Relaxed structures from a DFT study of the (32-52) twin boundary in WC-type TaN

They can include metastable forms and reference structures, such as a clean host or a free molecule. Learned potentials proposed many of the starting structures, and made any amorphous part.

One form of the boundary (48 N and 48 Ta atoms), relaxed in r2SCAN:
96
Lattice="4.1164 0 0 0.1464 9.6761 0 0 0 26.9187" pbc="T T T"
Ta 3.66 6.459 0.117
N 3.689 8.658 0.487
Ta 0.511 2.496 0.648
N 0.553 4.689 1.016
Ta 1.633 8.209 1.2
N 1.516 0.731 1.557
Ta 2.611 4.242 1.739
N 2.653 6.435 2.099
Ta 3.578 0.286 2.281
N 3.619 2.476 2.64
Ta 0.589 5.991 2.825
N 0.623 8.195 3.176
Ta 1.557 2.03 3.365
N 1.61 4.22 3.721
Ta 2.679 7.743 3.896
N 2.567 0.268 4.268
Ta 3.664 3.771 4.465
N 3.72 5.978 4.825
Ta 0.652 9.49 4.977
N 0.545 2.017 5.371
Ta 1.664 5.543 5.525
N 1.662 7.727 5.783
Ta 2.589 1.573 6.099
N 2.691 3.673 6.339
Ta 3.685 7.179 6.7
N 3.742 9.383 6.947
Ta 0.609 3.482 7.218
Ta 1.682 8.9 7.65
N 1.586 1.394 8.046
N 3.783 5.579 8.075
Ta 1.642 6.13 8.68
Ta 3.576 1.058 8.758
N 1.56 4.042 9.149
N 0.845 7.986 9.586
Ta 3.688 4.446 9.804
N 3.689 2.347 10.304
Ta 2.76 8.475 10.315
N 2.732 6.272 10.661
Ta 1.629 2.72 10.882
N 1.678 0.552 11.306
Ta 0.682 6.732 11.366
N 0.632 4.509 11.779
Ta 3.697 0.993 11.959
N 3.803 8.484 12.297
Ta 2.688 4.966 12.486
N 2.651 2.768 12.86
Ta 1.744 8.937 13.027
N 1.693 6.732 13.385
Ta 0.603 3.217 13.576
N 0.574 1.018 13.947
Ta 3.752 7.18 14.107
N 3.71 4.987 14.476
Ta 2.63 1.468 14.659
N 2.747 8.945 15.017
Ta 1.652 5.434 15.199
N 1.61 3.241 15.558
Ta 0.685 9.39 15.74
N 0.643 7.2 16.1
Ta 3.673 3.685 16.284
N 3.64 1.482 16.636
Ta 2.706 7.646 16.825
N 2.653 5.456 17.181
Ta 1.583 1.934 17.355
N 1.696 9.408 17.728
Ta 0.599 5.905 17.924
N 0.543 3.698 18.284
Ta 3.611 0.186 18.436
N 3.718 7.659 18.83
Ta 2.599 4.133 18.985
N 2.601 1.949 19.242
Ta 1.674 8.103 19.559
N 1.572 6.003 19.798
Ta 0.578 2.497 20.159
N 0.521 0.293 20.406
Ta 3.654 6.194 20.677
Ta 2.581 0.776 21.11
N 0.48 4.097 21.534
N 2.676 8.282 21.506
Ta 2.621 3.547 22.14
Ta 0.687 8.618 22.217
N 2.703 5.635 22.608
N 3.418 1.69 23.045
Ta 0.575 5.23 23.263
Ta 1.502 1.201 23.774
N 0.574 7.329 23.764
N 1.531 3.405 24.12
Ta 2.633 6.956 24.342
Ta 3.581 2.944 24.826
N 2.584 9.124 24.765
N 3.631 5.168 25.238
Ta 0.566 8.683 25.419
N 0.46 1.192 25.756
Ta 1.574 4.71 25.946
N 1.611 6.908 26.319
Ta 2.519 0.74 26.487
N 2.57 2.944 26.845

One form of the boundary (42 N and 42 Ta atoms), relaxed in r2SCAN:
84
Lattice="4.1164 0 0 0.1464 9.6761 0 0 0 23.542" pbc="T T T"
Ta 2.964 7.112 0.009
N 2.993 9.307 0.337
Ta 3.944 3.143 0.519
N 3.985 5.345 0.903
Ta 0.93 8.858 1.068
N 0.837 1.373 1.405
Ta 1.926 4.894 1.626
N 1.942 7.102 2.005
Ta 2.89 0.929 2.134
N 2.945 3.128 2.498
Ta 3.999 6.651 2.749
N 4.038 8.868 3.031
Ta 0.889 2.684 3.207
N 0.987 4.791 3.496
Ta 1.941 8.401 3.799
N 1.879 0.885 4.091
Ta 3.076 4.494 4.335
Ta 3.948 0.435 4.897
N 2.644 6.637 4.899
N 3.997 2.552 5.125
Ta 0.319 7.184 5.79
Ta 1.876 2.317 5.872
N 0.211 5.118 6.279
N 3.603 8.953 6.691
Ta 2.338 5.513 6.903
Ta 1.445 9.559 7.357
N 2.323 3.457 7.465
N 1.398 7.342 7.743
Ta 0.276 3.839 8.029
N 0.378 1.664 8.384
Ta 3.463 7.801 8.47
N 3.408 5.613 8.894
Ta 2.369 2.093 9.068
N 2.475 9.583 9.366
Ta 1.357 6.065 9.597
N 1.32 3.865 9.986
Ta 0.277 0.358 10.106
N 0.363 7.831 10.472
Ta 3.382 4.312 10.699
N 3.361 2.114 11.052
Ta 2.423 8.282 11.195
N 2.372 6.089 11.575
Ta 1.298 2.564 11.781
N 1.27 0.369 12.109
Ta 0.318 6.533 12.29
N 0.278 4.331 12.674
Ta 3.333 0.818 12.839
N 3.426 8.303 13.176
Ta 2.337 4.782 13.397
N 2.321 2.574 13.776
Ta 1.373 8.748 13.905
N 1.317 6.548 14.269
Ta 0.264 3.025 14.52
N 0.224 0.808 14.802
Ta 3.373 6.992 14.978
N 3.276 4.886 15.267
Ta 2.322 1.276 15.57
N 2.384 8.792 15.862
Ta 1.187 5.182 16.106
N 1.619 3.039 16.67
Ta 0.315 9.241 16.668
N 0.265 7.124 16.896
Ta 3.944 2.493 17.561
Ta 2.387 7.359 17.643
N 4.052 4.558 18.05
N 0.66 0.723 18.462
Ta 1.925 4.163 18.674
Ta 2.818 0.117 19.128
N 1.939 6.219 19.236
N 2.865 2.334 19.514
Ta 3.987 5.837 19.8
Ta 0.8 1.875 20.241
N 3.884 8.012 20.155
N 0.855 4.063 20.665
Ta 1.893 7.583 20.839
N 1.788 0.093 21.137
Ta 2.905 3.611 21.368
N 2.943 5.812 21.757
Ta 3.986 9.318 21.877
N 3.9 1.845 22.243
Ta 0.88 5.364 22.47
N 0.901 7.562 22.823
Ta 1.84 1.394 22.966
N 1.891 3.587 23.346

One form of the boundary (44 N and 44 Ta atoms), relaxed in r2SCAN:
88
Lattice="4.1164 0 0 0.1464 9.6761 0 0 0 24.7541" pbc="T T T"
N 3.696 7.317 0.08
Ta 0.511 1.154 0.276
N 0.562 3.346 0.623
Ta 1.635 6.865 0.801
N 1.668 9.067 1.178
Ta 2.616 2.896 1.368
N 2.673 5.103 1.727
Ta 3.722 8.614 1.884
N 3.615 1.142 2.28
Ta 0.616 4.667 2.427
N 0.617 6.849 2.687
Ta 1.543 0.698 3.008
N 1.642 2.798 3.244
Ta 2.639 6.301 3.603
N 2.696 8.505 3.853
Ta 3.679 2.61 4.123
Ta 0.637 8.021 4.556
N 0.542 0.516 4.955
N 2.734 4.702 4.981
Ta 0.594 5.256 5.586
Ta 2.53 0.176 5.665
N 0.511 3.167 6.053
N 3.913 7.115 6.492
Ta 2.64 3.571 6.709
N 2.64 1.471 7.208
Ta 1.711 7.6 7.224
N 1.683 5.397 7.566
Ta 0.581 1.843 7.785
N 0.776 9.353 8.214
Ta 3.749 5.858 8.272
N 3.699 3.634 8.682
Ta 2.648 0.119 8.866
N 2.753 7.61 9.205
Ta 1.639 4.092 9.391
N 1.603 1.892 9.764
Ta 0.693 8.062 9.938
N 0.645 5.857 10.291
Ta 3.672 2.34 10.477
N 3.643 0.144 10.854
Ta 2.702 6.308 11.016
N 2.655 4.116 11.374
Ta 1.582 0.591 11.57
N 1.694 8.074 11.929
Ta 0.604 4.56 12.1
N 0.567 2.359 12.458
Ta 3.751 8.522 12.653
N 3.701 6.33 13
Ta 2.628 2.811 13.178
N 2.595 0.609 13.555
Ta 1.647 6.78 13.746
N 1.59 4.573 14.104
Ta 0.541 1.063 14.261
N 0.648 8.534 14.657
Ta 3.647 5.009 14.804
N 3.646 2.827 15.064
Ta 2.72 8.978 15.385
N 2.62 6.878 15.621
Ta 1.623 3.375 15.98
N 1.566 1.171 16.23
Ta 0.584 7.067 16.5
Ta 3.626 1.655 16.933
N 3.721 9.16 17.332
N 1.528 4.974 17.358
Ta 3.669 4.42 17.963
Ta 1.733 9.5 18.043
N 3.751 6.509 18.43
N 0.35 2.561 18.869
Ta 1.623 6.105 19.086
Ta 2.552 2.076 19.601
N 1.623 8.205 19.585
N 2.58 4.279 19.943
Ta 3.682 7.833 20.162
N 3.487 0.323 20.591
Ta 0.513 3.818 20.649
N 0.564 6.042 21.059
Ta 1.615 9.557 21.243
N 1.51 2.066 21.582
Ta 2.623 5.584 21.768
N 2.659 7.784 22.141
Ta 3.57 1.614 22.315
N 3.618 3.819 22.668
Ta 0.59 7.336 22.854
N 0.62 9.532 23.231
Ta 1.561 3.368 23.393
N 1.608 5.56 23.751
Ta 2.681 9.085 23.947
N 2.569 1.602 24.306
Ta 3.659 5.116 24.477

One form of the boundary (88 N and 88 Ta atoms), relaxed in r2SCAN:
176
Lattice="8.2328 0 0 -3.97 9.6761 0 0 0 25.102" pbc="T T T"
N -1.147 9.331 0.136
N 2.972 9.344 0.165
Ta -0.213 3.186 0.323
Ta 3.897 3.176 0.322
N -0.169 5.372 0.686
N 3.943 5.374 0.696
Ta -3.213 8.887 0.876
Ta 0.915 8.889 0.884
N 0.781 1.416 1.219
N 4.908 1.415 1.219
Ta 1.889 4.914 1.442
Ta 5.997 4.921 1.398
N -2.195 7.124 1.778
N 1.96 7.115 1.797
Ta 2.841 0.979 1.919
Ta 6.968 0.979 1.96
N 2.896 3.114 2.229
N -1.241 3.168 2.312
Ta -0.124 6.678 2.5
Ta 4.017 6.638 2.552
N -0.099 8.871 2.811
N 4.039 8.889 2.875
Ta 4.92 2.708 3.043
Ta 0.849 2.762 3.018
N 5.036 4.853 3.291
N 0.764 4.934 3.38
Ta -2.155 8.447 3.581
Ta 2.028 8.433 3.603
N 1.844 0.955 3.835
N 5.961 0.942 3.925
Ta -1.256 4.536 4.126
N 3.046 6.605 4.422
N -1.008 6.65 4.451
Ta 3.892 0.509 4.556
Ta -0.219 0.596 4.694
N -0.252 2.747 4.883
Ta 3.912 4.588 5.005
Ta 1.075 6.199 5.134
N 3.875 2.549 5.151
N 0.827 8.302 5.33
N -2.993 8.799 5.645
Ta 1.472 3.006 5.923
Ta 6 2.416 5.975
Ta 4.086 7.246 6.141
Ta -1.129 8.125 6.187
N 7.097 0.76 6.637
N 0.435 4.831 6.703
N 4.372 5.236 6.859
Ta 1.841 8.879 6.956
Ta 3.517 1.408 7.183
Ta -1.776 5.494 7.334
Ta 0.694 0.378 7.494
Ta 2.347 5.512 7.559
N -0.093 9.143 7.728
N 6.473 3.352 7.829
N 2.453 3.304 7.889
N -2.598 7.286 8.274
Ta 0.315 3.74 8.509
N 1.54 7.235 8.478
Ta 4.462 3.806 8.562
N 0.302 1.665 9.04
N 4.407 1.729 9.089
Ta -0.638 7.75 9.063
Ta 3.521 7.78 9.065
N -0.673 5.56 9.372
N 3.465 5.582 9.478
Ta 6.478 2.042 9.615
Ta 2.354 2.045 9.692
N 2.534 9.561 10.047
Ta 5.53 6.033 10.122
N -1.544 9.528 10.101
Ta 1.395 6.026 10.184
N 1.353 3.83 10.543
N 5.486 3.83 10.526
Ta 0.309 0.317 10.701
Ta 4.424 0.343 10.727
N 0.398 7.81 11.048
N 4.53 7.799 11.055
Ta -0.7 4.275 11.235
Ta 3.42 4.286 11.271
N -0.734 2.085 11.612
N 3.389 2.085 11.658
Ta -1.653 8.244 11.794
Ta 2.477 8.26 11.78
N -1.699 6.045 12.137
N 2.423 6.043 12.158
Ta 5.451 2.536 12.337
Ta 1.318 2.541 12.366
N 1.291 0.332 12.716
N 5.409 0.345 12.687
Ta 0.366 6.5 12.873
Ta 4.476 6.49 12.874
N 0.319 4.302 13.247
N 4.432 4.304 13.236
Ta 3.347 0.787 13.435
Ta 7.476 0.789 13.427
N -0.645 8.261 13.77
N 3.482 8.26 13.77
Ta -1.734 4.755 13.949
Ta 2.374 4.763 13.993
N 2.303 2.561 14.348
N 6.457 2.552 14.329
Ta -2.705 8.697 14.511
Ta 1.422 8.697 14.47
N 1.367 6.562 14.78
N 5.503 6.508 14.863
Ta 0.245 3.038 15.103
Ta 4.387 2.998 15.051
N 0.224 0.787 15.426
N 4.362 0.806 15.362
Ta 3.414 6.914 15.569
Ta -0.657 6.968 15.594
N -0.773 4.823 15.842
N 3.499 4.742 15.931
Ta 6.418 1.229 16.132
Ta 2.235 1.243 16.154
N 2.419 8.721 16.386
N -1.698 8.734 16.476
Ta 5.519 5.14 16.677
N 5.271 3.026 17.002
N 1.217 3.072 16.973
Ta 0.371 9.167 17.107
Ta 4.481 9.08 17.245
N 4.514 6.929 17.434
Ta 0.35 5.088 17.556
Ta 3.188 3.477 17.685
N 0.388 7.127 17.702
N 3.436 1.374 17.881
N 7.255 0.877 18.196
Ta 2.791 6.67 18.474
Ta -1.737 7.261 18.526
Ta 5.391 1.551 18.738
Ta 0.177 2.43 18.692
N -2.834 8.916 19.188
N 3.828 4.845 19.254
N -0.109 4.44 19.41
Ta 2.422 0.797 19.507
Ta 0.745 8.269 19.734
Ta 6.039 4.182 19.885
Ta 3.569 9.298 20.045
Ta 1.916 4.164 20.11
N 4.356 0.534 20.279
N -2.21 6.324 20.38
N 1.81 6.372 20.44
N 6.86 2.39 20.825
N 2.723 2.441 21.029
Ta -0.199 5.87 21.113
Ta 3.947 5.936 21.06
Ta 0.742 1.896 21.616
Ta 4.901 1.926 21.614
N -0.145 7.947 21.64
N 3.961 8.011 21.591
N 4.935 4.116 21.923
N 0.798 4.094 22.029
Ta -2.215 7.634 22.166
Ta 1.909 7.631 22.243
N 1.729 0.115 22.598
N 5.807 0.148 22.652
Ta -1.267 3.643 22.673
Ta 2.868 3.65 22.735
N -1.223 5.846 23.077
N 2.91 5.846 23.094
Ta -0.161 9.333 23.278
Ta 3.954 9.359 23.252
N -0.267 1.877 23.606
N 3.865 1.866 23.599
Ta 0.843 5.39 23.822
Ta 4.963 5.401 23.786
N 0.874 7.591 24.209
N 4.997 7.591 24.163
Ta 1.786 1.416 24.331
Ta 5.916 1.432 24.345
N 1.84 3.634 24.709
N 5.962 3.632 24.688
Ta -1.188 7.14 24.888
Ta 2.944 7.135 24.917

One form of the boundary (44 N and 44 Ta atoms), relaxed in r2SCAN:
88
Lattice="4.1164 0 0 0.1464 9.6761 0 0 0 24.9115" pbc="T T T"
N 2.493 3.438 0.105
Ta 3.565 6.939 0.308
N 3.612 9.144 0.639
Ta 0.432 2.995 0.835
N 0.457 5.177 1.224
Ta 1.55 8.7 1.362
N 1.458 1.239 1.711
Ta 2.518 4.73 1.977
N 2.536 6.937 2.278
Ta 3.515 0.802 2.421
N 3.596 2.9 2.721
Ta 0.468 6.474 3.043
N 0.558 8.714 3.308
Ta 1.564 2.565 3.563
N 1.211 4.657 4.074
Ta 2.591 8.322 4.076
N 2.532 0.707 4.307
N 3.779 6.847 4.879
Ta 0.466 0.421 5.077
Ta 2.87 5.096 5.121
N 2.754 3.079 5.646
Ta 0.744 3.477 6.255
Ta 3.817 7.578 6.74
N 0.723 1.411 6.819
N 3.912 5.265 7.165
Ta 2.782 1.779 7.375
Ta 1.813 5.751 7.837
N 2.972 9.303 7.821
N 1.778 3.556 8.253
Ta 0.722 0.046 8.434
N 0.803 7.529 8.729
Ta 3.835 4.02 8.956
N 3.796 1.821 9.338
Ta 2.868 7.975 9.487
N 2.824 5.771 9.852
Ta 1.741 2.266 10.056
N 1.706 0.067 10.413
Ta 0.767 6.225 10.572
N 0.729 4.036 10.954
Ta 3.766 0.515 11.13
N 3.872 7.986 11.473
Ta 2.787 4.483 11.679
N 2.754 2.29 12.037
Ta 1.812 8.43 12.19
N 1.77 6.238 12.56
Ta 0.698 2.737 12.764
N 0.651 0.532 13.095
Ta 3.831 6.681 13.29
N 3.806 4.499 13.679
Ta 2.713 0.976 13.818
N 2.805 8.437 14.167
Ta 1.744 4.946 14.432
N 1.726 2.739 14.734
Ta 0.748 8.874 14.877
N 0.667 6.777 15.177
Ta 3.795 3.202 15.498
N 3.704 0.962 15.763
Ta 2.699 7.111 16.018
Ta 1.672 1.354 16.531
N 3.052 5.019 16.53
N 1.731 8.969 16.763
N 0.484 2.829 17.335
Ta 3.796 9.256 17.533
Ta 1.393 4.581 17.577
N 1.508 6.597 18.102
Ta 3.519 6.199 18.711
Ta 0.446 2.098 19.196
N 3.54 8.265 19.275
N 0.35 4.411 19.62
Ta 1.481 7.898 19.831
N 1.291 0.373 20.277
Ta 2.449 3.925 20.292
N 2.485 6.12 20.709
Ta 3.541 9.63 20.89
N 3.46 2.147 21.185
Ta 0.427 5.656 21.412
N 0.467 7.855 21.794
Ta 1.394 1.701 21.943
N 1.438 3.905 22.308
Ta 2.522 7.41 22.512
N 2.557 9.609 22.868
Ta 3.496 3.451 23.028
N 3.534 5.64 23.41
Ta 0.497 9.161 23.586
N 0.391 1.69 23.929
Ta 1.476 5.194 24.135
N 1.509 7.386 24.493
Ta 2.45 1.246 24.646

The cleaved cell (42 N and 42 Ta atoms, net moment 0.6 μB), relaxed in r2SCAN:
84
Lattice="4.1164 0 0 0.1464 9.6761 0 0 0 36.542" pbc="T T F"
Ta 0.235 7.301 6.96
N 0.358 5.296 7.306
Ta 3.258 1.603 7.471
N 3.57 9.14 7.797
Ta 2.393 5.584 7.908
N 2.443 3.371 8.279
Ta 1.453 9.566 8.426
N 1.382 7.356 8.786
Ta 0.337 3.855 8.917
N 0.266 1.648 9.319
Ta 3.454 7.833 9.544
N 3.409 5.608 9.887
Ta 2.341 2.114 10.067
N 2.435 9.59 10.439
Ta 1.352 6.064 10.606
N 1.32 3.868 10.954
Ta 0.236 0.364 11.159
N 0.344 7.836 11.507
Ta 3.381 4.318 11.681
N 3.343 2.125 12.051
Ta 2.401 8.282 12.227
N 2.363 6.084 12.583
Ta 1.284 2.571 12.781
N 1.246 0.378 13.132
Ta 0.302 6.527 13.303
N 0.264 4.331 13.669
Ta 3.312 0.823 13.858
N 3.406 8.302 14.196
Ta 2.323 4.778 14.399
N 2.303 2.576 14.782
Ta 1.352 8.745 14.924
N 1.3 6.544 15.279
Ta 0.246 3.025 15.53
N 0.203 0.807 15.815
Ta 3.356 6.986 15.99
N 3.258 4.879 16.272
Ta 2.302 1.273 16.581
N 2.364 8.788 16.874
Ta 1.173 5.176 17.115
N 1.599 3.035 17.677
Ta 0.292 9.236 17.679
N 0.245 7.116 17.909
Ta 3.927 2.483 18.574
Ta 2.363 7.351 18.653
N 4.034 4.551 19.058
N 0.642 0.714 19.478
Ta 1.908 4.156 19.681
Ta 2.802 0.108 20.144
N 1.924 6.213 20.247
N 2.848 2.327 20.529
Ta 3.97 5.833 20.806
N 3.87 8.01 21.17
Ta 0.784 1.866 21.254
N 0.837 4.057 21.674
Ta 1.877 7.58 21.851
N 1.77 0.087 22.159
Ta 2.889 3.605 22.377
N 2.927 5.804 22.763
Ta 3.971 9.311 22.896
N 3.882 1.836 23.26
Ta 0.862 5.358 23.474
N 0.885 7.56 23.837
Ta 1.821 1.383 23.988
N 1.869 3.579 24.355
Ta 2.952 7.11 24.557
N 2.977 9.297 24.907
Ta 3.921 3.138 25.066
N 3.971 5.342 25.444
Ta 0.919 8.847 25.645
N 0.809 1.369 25.97
Ta 1.911 4.884 26.162
N 1.952 7.094 26.531
Ta 2.85 0.91 26.708
N 2.916 3.124 27.031
Ta 4.013 6.652 27.28
N 4.029 8.826 27.658
Ta 0.83 2.685 27.776
N 0.916 4.791 28.081
Ta 1.989 8.339 28.434
N 1.81 0.841 28.634
Ta 2.96 4.613 28.83
N 2.955 6.578 29.11
Ta 3.808 0.801 29.35
N 3.832 2.726 29.582

The cleaved cell (42 N and 42 Ta atoms, net moment 0.7 μB), relaxed in r2SCAN:
84
Lattice="4.1164 0 0 0.1464 9.6761 0 0 0 36.542" pbc="T T F"
Ta 0.176 7.275 6.596
N 0.344 5.263 7.006
N 3.555 9.003 7.396
Ta 2.379 5.537 7.581
N 2.39 3.479 8.029
Ta 1.379 9.538 8.069
N 1.353 7.368 8.439
Ta 0.32 3.83 8.572
N 0.377 1.632 8.999
Ta 3.439 7.813 9.181
N 3.406 5.608 9.546
Ta 2.375 2.121 9.649
N 2.447 9.591 10.03
Ta 1.345 6.055 10.259
N 1.32 3.85 10.595
Ta 0.267 0.365 10.758
N 0.348 7.831 11.147
Ta 3.38 4.302 11.316
N 3.354 2.112 11.668
Ta 2.405 8.276 11.858
N 2.363 6.079 12.226
Ta 1.295 2.562 12.403
N 1.259 0.369 12.751
Ta 0.306 6.522 12.938
N 0.271 4.323 13.305
Ta 3.323 0.817 13.477
N 3.414 8.299 13.826
Ta 2.329 4.772 14.033
N 2.312 2.569 14.408
Ta 1.361 8.742 14.552
N 1.307 6.539 14.913
Ta 0.255 3.018 15.151
N 0.213 0.804 15.438
Ta 3.363 6.982 15.621
N 3.267 4.875 15.905
Ta 2.314 1.272 16.21
N 2.371 8.787 16.506
Ta 1.179 5.17 16.748
N 1.627 3.029 17.318
Ta 0.3 9.236 17.305
N 0.252 7.114 17.541
Ta 3.952 2.478 18.205
Ta 2.372 7.35 18.281
N 4.061 4.547 18.688
N 0.667 0.708 19.109
Ta 1.933 4.154 19.313
Ta 2.832 0.103 19.782
N 1.948 6.213 19.878
N 2.874 2.324 20.16
Ta 3.996 5.833 20.437
N 3.9 8.01 20.807
Ta 0.81 1.864 20.886
N 0.863 4.056 21.303
Ta 1.904 7.578 21.486
N 1.798 0.086 21.794
Ta 2.914 3.603 22.007
N 2.954 5.804 22.392
Ta 4 9.31 22.533
N 3.909 1.835 22.892
Ta 0.888 5.358 23.103
N 0.915 7.561 23.471
Ta 1.849 1.382 23.622
N 1.891 3.578 23.983
Ta 2.982 7.108 24.19
N 3.01 9.298 24.545
Ta 3.94 3.139 24.695
N 3.993 5.341 25.07
Ta 0.958 8.844 25.287
N 0.839 1.368 25.606
Ta 1.923 4.89 25.783
N 1.987 7.085 26.156
Ta 2.885 0.923 26.339
N 2.927 3.133 26.672
Ta 4.037 6.628 26.917
N 4.082 8.833 27.284
Ta 0.853 2.699 27.379
N 0.907 4.813 27.686
Ta 2.071 8.302 28.1
N 1.882 0.957 28.323
Ta 2.92 4.555 28.469
N 2.926 6.557 28.714
Ta 3.936 0.538 28.986
N 3.977 2.646 29.382
Ta 1.874 2.324 29.946
